Relaxed structures: P63/mmc Mg(0001) on Fm-3m Na2Te(111)

19 cells of Mg(0001) on 7 of Na2Te(111), with [8-1-70] along [2-31]; the film is strained by −1.3% and −1.3% in the plane and +0.8% along its normal. The learned potential PET-MAD placed the film on the substrate, for up to three pairs of terminations. DFT then relaxed up to 6 Å on each side of the interface, with the rest of the substrate held and the rest of the film rigid, and the same atoms of each slab alone.

The interface (Mg95Na70Te35), relaxed in r2SCAN+rVV10:
200
Lattice="-2.5539 13.2704 0 -10.2155 -8.8469 0 0 0 46.08" pbc="T T F"
Na -10.213 -2.946 7.126
Na -5.106 -2.946 7.126
Na -7.659 1.477 7.126
Na -2.552 1.477 7.126
Na -10.213 5.901 7.126
Na -5.106 5.901 7.126
Na -2.552 10.324 7.126
Te -10.211 -5.896 7.995
Te -7.657 -1.472 7.995
Te -2.55 -1.472 7.995
Te -10.211 2.951 7.995
Te -5.104 2.951 7.995
Te -7.657 7.375 7.995
Te -2.55 7.375 7.995
Na -10.208 -8.841 9.095
Na -7.655 -4.418 9.095
Na -10.208 0.006 9.095
Na -5.101 0.006 9.095
Na -7.655 4.429 9.095
Na -2.547 4.429 9.095
Na -5.101 8.853 9.095
Na -10.22 -5.901 11.158
Na -7.666 -1.478 11.158
Na -2.558 -1.478 11.158
Na -10.22 2.946 11.158
Na -5.112 2.946 11.158
Na -7.666 7.369 11.158
Na -2.558 7.369 11.158
Te -7.662 -4.423 12.206
Te -10.216 0 12.206
Te -5.108 0 12.206
Te 0 0 12.206
Te -7.662 4.423 12.206
Te -2.554 4.423 12.206
Te -5.108 8.847 12.206
Na -10.216 -2.949 13.249
Na -5.108 -2.949 13.249
Na -7.662 1.475 13.249
Na -2.554 1.474 13.249
Na -10.216 5.898 13.249
Na -5.108 5.898 13.249
Na -2.554 10.321 13.249
Na -7.662 -4.423 15.334
Na -10.216 0 15.334
Na -5.108 0 15.334
Na 0 0 15.334
Na -7.662 4.423 15.334
Na -2.554 4.423 15.334
Na -5.108 8.847 15.334
Te -10.216 -2.949 16.377
Te -5.108 -2.949 16.377
Te -7.662 1.475 16.377
Te -2.554 1.474 16.377
Te -10.216 5.898 16.377
Te -5.108 5.898 16.377
Te -2.554 10.321 16.377
Na -10.216 -5.898 17.419
Na -7.662 -1.474 17.419
Na -2.554 -1.475 17.419
Na -10.216 2.949 17.419
Na -5.108 2.949 17.419
Na -7.662 7.372 17.419
Na -2.554 7.372 17.419
Na -10.216 -2.949 19.505
Na -5.108 -2.949 19.505
Na -7.662 1.475 19.505
Na -2.554 1.474 19.505
Na -10.216 5.898 19.505
Na -5.108 5.898 19.505
Na -2.554 10.321 19.505
Te -10.216 -5.898 20.547
Te -7.662 -1.474 20.547
Te -2.554 -1.475 20.547
Te -10.216 2.949 20.547
Te -5.108 2.949 20.547
Te -7.662 7.372 20.547
Te -2.554 7.372 20.547
Na -7.662 -4.425 21.556
Na -10.217 0.007 21.571
Na -5.119 -0.008 21.569
Na -0.002 0 21.554
Na -7.659 4.434 21.578
Na -2.54 4.416 21.584
Na -5.106 8.843 21.551
Na -10.189 -5.913 23.643
Na -7.694 -1.492 23.649
Na -2.557 -1.492 23.641
Na -7.665 7.393 23.642
Na -5.096 2.947 23.688
Na -10.225 2.967 23.652
Na -2.533 7.37 23.651
Te -7.664 -4.426 24.621
Te -5.1 8.846 24.623
Te -2.553 13.264 24.629
Te -10.234 0.023 24.672
Te -5.163 -0.017 24.737
Te -7.621 4.471 24.748
Te -2.509 4.369 24.751
Na -2.586 10.335 25.53
Na -5.106 -3.028 25.577
Na -10.163 -2.921 25.595
Na -2.535 1.381 25.584
Na -7.741 1.504 25.608
Na -10.26 5.924 25.602
Na -5.015 5.963 25.575
Mg -5.581 -0.162 27.824
Mg -2.05 3.849 27.943
Mg -7.316 4.881 27.862
Mg -10.849 0.971 28.341
Mg -6.604 7.951 28.44
Mg -9.967 -7.133 28.465
Mg -3.348 -2.25 28.548
Mg -8.552 -1.111 28.486
Mg -4.979 2.858 28.502
Mg -3.634 8.883 28.485
Mg -2.958 11.948 28.497
Mg -9.284 -4.148 28.572
Mg -6.307 -3.181 28.627
Mg -10.212 3.991 28.566
Mg -1.36 6.811 28.594
Mg -9.52 7.028 28.627
Mg -2.699 0.786 28.714
Mg -7.888 1.899 28.738
Mg -4.346 5.86 28.705
Mg -11.049 -3.761 31.141
Mg -5.114 -1.861 31.15
Mg -10.352 -0.712 31.113
Mg -4.488 1.136 31.137
Mg -3.754 4.14 31.135
Mg -11.981 4.411 31.126
Mg -9.001 5.312 31.147
Mg -5.394 9.28 31.11
Mg -2.426 10.217 31.135
Mg -8.748 -5.853 31.17
Mg -5.782 -4.905 31.18
Mg -8.089 -2.817 31.169
Mg -2.153 -0.962 31.19
Mg -7.386 0.186 31.178
Mg -1.482 2.098 31.162
Mg -9.704 2.295 31.179
Mg -6.717 3.273 31.152
Mg -6.092 6.258 31.158
Mg -3.108 7.202 31.195
Mg -9.945 -7.169 33.77
Mg -9.273 -4.142 33.77
Mg -6.315 -3.211 33.77
Mg -3.358 -2.28 33.77
Mg -8.601 -1.116 33.77
Mg -5.643 -0.184 33.77
Mg -2.686 0.747 33.77
Mg -10.886 0.98 33.77
Mg -7.928 1.911 33.77
Mg -4.971 2.842 33.77
Mg -2.014 3.774 33.77
Mg -10.213 4.006 33.77
Mg -7.256 4.938 33.77
Mg -4.299 5.869 33.77
Mg -1.342 6.8 33.77
Mg -9.541 7.033 33.77
Mg -6.584 7.964 33.77
Mg -3.627 8.895 33.77
Mg -2.955 11.922 33.77
Mg -8.735 -5.852 36.382
Mg -5.777 -4.921 36.382
Mg -11.02 -3.757 36.382
Mg -8.063 -2.825 36.382
Mg -5.106 -1.894 36.382
Mg -2.148 -0.963 36.382
Mg -10.348 -0.73 36.382
Mg -7.391 0.201 36.382
Mg -4.433 1.132 36.382
Mg -1.476 2.064 36.382
Mg -9.676 2.297 36.382
Mg -6.718 3.228 36.382
Mg -3.761 4.159 36.382
Mg -11.961 4.392 36.382
Mg -9.004 5.323 36.382
Mg -6.046 6.254 36.382
Mg -3.089 7.186 36.382
Mg -5.374 9.281 36.382
Mg -2.417 10.212 36.382
Mg -9.944 -7.169 39.015
Mg -9.272 -4.143 39.015
Mg -6.315 -3.212 39.015
Mg -3.358 -2.28 39.015
Mg -8.6 -1.116 39.015
Mg -5.643 -0.185 39.015
Mg -2.686 0.746 39.015
Mg -10.885 0.979 39.015
Mg -7.928 1.91 39.015
Mg -4.971 2.842 39.015
Mg -2.014 3.773 39.015
Mg -10.213 4.006 39.015
Mg -7.256 4.937 39.015
Mg -4.299 5.868 39.015
Mg -1.342 6.799 39.015
Mg -9.541 7.032 39.015
Mg -6.584 7.964 39.015
Mg -3.627 8.895 39.015
Mg -2.955 11.921 39.015

The strained slab of P63/mmc Mg(0001) alone (Mg95), relaxed in r2SCAN+rVV10:
95
Lattice="-2.5539 13.2704 0 -10.2155 -8.8469 0 0 0 24" pbc="T T F"
Mg -9.949 -7.163 6.76
Mg -9.281 -4.134 6.766
Mg -6.321 -3.205 6.767
Mg -3.364 -2.275 6.763
Mg -8.605 -1.109 6.764
Mg -5.65 -0.179 6.755
Mg -2.691 0.751 6.759
Mg -10.892 0.985 6.762
Mg -7.935 1.918 6.76
Mg -4.978 2.847 6.761
Mg -2.02 3.78 6.761
Mg -10.22 4.013 6.763
Mg -7.264 4.942 6.764
Mg -4.306 5.874 6.762
Mg -1.347 6.804 6.758
Mg -9.547 7.039 6.763
Mg -6.59 7.968 6.763
Mg -3.633 8.901 6.764
Mg -2.962 11.928 6.763
Mg -8.74 -5.845 9.395
Mg -5.783 -4.913 9.396
Mg -11.027 -3.748 9.393
Mg -8.071 -2.818 9.395
Mg -5.112 -1.885 9.395
Mg -2.153 -0.956 9.395
Mg -10.354 -0.721 9.395
Mg -7.395 0.209 9.395
Mg -4.438 1.139 9.392
Mg -1.482 2.072 9.393
Mg -9.68 2.304 9.393
Mg -6.723 3.235 9.394
Mg -3.768 4.166 9.394
Mg -11.966 4.399 9.394
Mg -9.009 5.331 9.395
Mg -6.052 6.262 9.395
Mg -3.095 7.194 9.393
Mg -5.381 9.289 9.394
Mg -2.423 10.22 9.394
Mg -9.949 -7.163 12
Mg -9.277 -4.137 12
Mg -6.319 -3.205 12
Mg -3.362 -2.274 12
Mg -8.605 -1.11 12
Mg -5.647 -0.179 12
Mg -2.69 0.752 12
Mg -10.89 0.985 12
Mg -7.932 1.916 12
Mg -4.975 2.848 12
Mg -2.018 3.779 12
Mg -10.217 4.012 12
Mg -7.26 4.943 12
Mg -4.303 5.874 12
Mg -1.346 6.805 12
Mg -9.546 7.038 12
Mg -6.588 7.97 12
Mg -3.631 8.901 12
Mg -2.959 11.927 12
Mg -8.739 -5.847 14.612
Mg -5.782 -4.915 14.612
Mg -11.024 -3.751 14.612
Mg -8.067 -2.82 14.612
Mg -5.11 -1.889 14.612
Mg -2.152 -0.957 14.612
Mg -10.352 -0.725 14.612
Mg -7.395 0.207 14.612
Mg -4.438 1.138 14.612
Mg -1.48 2.069 14.612
Mg -9.68 2.302 14.612
Mg -6.723 3.233 14.612
Mg -3.765 4.164 14.612
Mg -11.965 4.397 14.612
Mg -9.008 5.329 14.612
Mg -6.051 6.26 14.612
Mg -3.093 7.191 14.612
Mg -5.378 9.286 14.612
Mg -2.421 10.217 14.612
Mg -9.949 -7.164 17.245
Mg -9.277 -4.137 17.245
Mg -6.319 -3.206 17.245
Mg -3.362 -2.275 17.245
Mg -8.604 -1.111 17.245
Mg -5.647 -0.18 17.245
Mg -2.69 0.752 17.245
Mg -10.889 0.985 17.245
Mg -7.932 1.916 17.245
Mg -4.975 2.847 17.245
Mg -2.018 3.778 17.245
Mg -10.217 4.011 17.245
Mg -7.26 4.942 17.245
Mg -4.303 5.874 17.245
Mg -1.346 6.805 17.245
Mg -9.545 7.038 17.245
Mg -6.588 7.969 17.245
Mg -3.631 8.9 17.245
Mg -2.959 11.927 17.245
